Relaxed surfaces of Ta2OsV3 (P63/mmc)

Miller indices refer to the conventional cell with roughly a = 5.0 Å, c = 8.2 Å. A slab's termination, or an adsorbate's site, needn't be the most stable one. Unless it was free, the lattice is the bulk crystal's, which may come from another functional.

A (0001) slab (2 Os, 4 Ta and 6 V atoms), relaxed in RPBE with the first 6 atoms held:
12
Lattice="5.0676 0 0 -2.5338 4.3886 0 0 0 21.6928" pbc="T T F"
Ta 0 2.926 6.447
Os 0 0 6.628
Ta 2.534 1.463 7.307
V 0 1.496 8.791
V -1.238 3.641 8.791
V 1.238 3.641 8.791
Ta 2.534 1.463 10.358
Os 0 0 10.879
Ta 0 2.926 11.374
V 1.304 0.753 12.906
V 3.763 0.753 12.906
V 2.534 2.883 12.906

A (0001) slab with CO added as an adsorbate (1 C, 1 O, 2 Os, 4 Ta and 6 V atoms), relaxed in RPBE with the first 6 atoms held:
14
Lattice="5.0676 0 0 -2.5338 4.3886 0 0 0 21.6928" pbc="T T F"
Ta 0 2.926 6.447
Os 0 0 6.628
Ta 2.534 1.463 7.307
V 0 1.496 8.791
V -1.238 3.641 8.791
V 1.238 3.641 8.791
Ta 2.54 1.459 10.35
Os -2.516 4.378 10.936
Ta 0.009 2.921 11.235
V 3.744 0.764 12.981
V 1.44 0.611 13.068
V 2.723 2.838 13.066
C -0.359 3.136 13.523
O 0.86 2.428 13.826
